Relaxed structures: In0.125Ga0.875As0.8125P0.1875/Al0.5625Ga0.4375As on GaAs(001)

Each layer is strained to the substrate's lattice, and an alloy is one quasirandom cell.

A superlattice of the two layers (Al13As43Ga31In4P5), relaxed in r2SCAN:
96
Lattice="7.9917 0 0 0 7.9917 0 0 0 34.0275" pbc="T T T"
Ga 0.015 4.038 0.698
Ga 3.976 4.018 0.691
In 0.067 7.967 0.734
Ga 3.927 7.974 0.731
As 2.004 4.009 2.149
As 5.986 4.109 2.074
As 5.894 7.885 2.132
P 2.099 7.983 2.233
Ga 2.027 1.971 3.544
In 5.986 2.009 3.576
Ga 2.06 6.022 3.583
Ga 5.93 5.994 3.628
As 0.111 1.983 5.045
As 0.014 6.01 4.969
P 3.98 5.997 4.998
As 3.9 1.995 5.074
Ga 0.028 4.014 6.395
Ga 3.975 4.057 6.363
Ga 3.94 7.934 6.411
Ga 0.061 7.975 6.441
As 2.021 4.017 7.794
As 5.976 4.003 7.768
P 2.007 7.974 7.806
As 5.989 7.985 7.787
Ga 2.02 1.964 9.148
Ga 5.969 2.002 9.194
Ga 2.012 6.032 9.156
Ga 5.976 5.99 9.203
As 0.026 5.931 10.531
As 3.978 1.977 10.632
As 0.015 2.066 10.552
As 3.965 6.015 10.611
Ga 0.039 4.019 12.012
Ga 3.967 4.009 12.005
In 0.063 7.976 12.096
Ga 3.938 7.978 12.079
As 5.992 4.092 13.37
As 2.012 3.999 13.479
As 5.892 7.894 13.497
P 2.109 7.985 13.578
Ga 2.04 1.973 14.889
In 5.987 2.032 14.924
Ga 2.066 6.013 14.915
Ga 5.932 5.961 14.942
As 0.009 5.994 16.289
P 3.992 5.972 16.331
As 0.12 1.99 16.39
As 3.906 2.007 16.436
Al 0.035 4.018 17.735
Ga 3.968 4.061 17.749
Al 3.983 7.917 17.722
Al 0.023 7.962 17.749
As 6 4.005 19.12
As 5.991 7.977 19.125
As 1.996 4.024 19.185
As 2.01 7.957 19.168
Ga 5.986 2 20.538
Al 2.009 1.993 20.55
Ga 1.998 5.992 20.612
Ga 5.997 5.987 20.558
As -0.001 1.995 21.954
As 3.999 1.994 21.971
As 4.01 5.995 21.992
As 7.979 5.996 21.993
Al 4.002 0.002 23.395
Al 7.985 0.007 23.388
Ga 4.001 3.992 23.39
Ga 7.986 3.989 23.383
As 1.994 0.001 24.796
As 5.996 0.004 24.803
As 1.994 3.992 24.803
As 5.995 3.988 24.808
Al 1.99 1.995 26.215
Al 5.995 1.992 26.22
Al 1.989 5.994 26.211
Ga 5.994 5.993 26.214
As 3.995 1.986 27.616
As 7.986 1.997 27.636
As 3.992 6.005 27.622
As 7.988 5.995 27.641
Ga 4.001 3.993 29.012
Al 7.978 3.993 29.049
Al 3.996 0.005 29.053
Al 7.983 0.003 29.056
As 2.013 3.98 30.419
As 1.995 0.016 30.459
As 5.987 0.007 30.477
As 5.967 3.991 30.459
Ga 2.012 5.974 31.818
Al 2.008 2.018 31.877
Ga 5.969 2.006 31.903
Ga 5.959 5.989 31.879
As 0.019 5.918 33.199
As 3.976 1.991 33.339
As 0.005 2.09 33.266
As 3.953 6.004 33.294
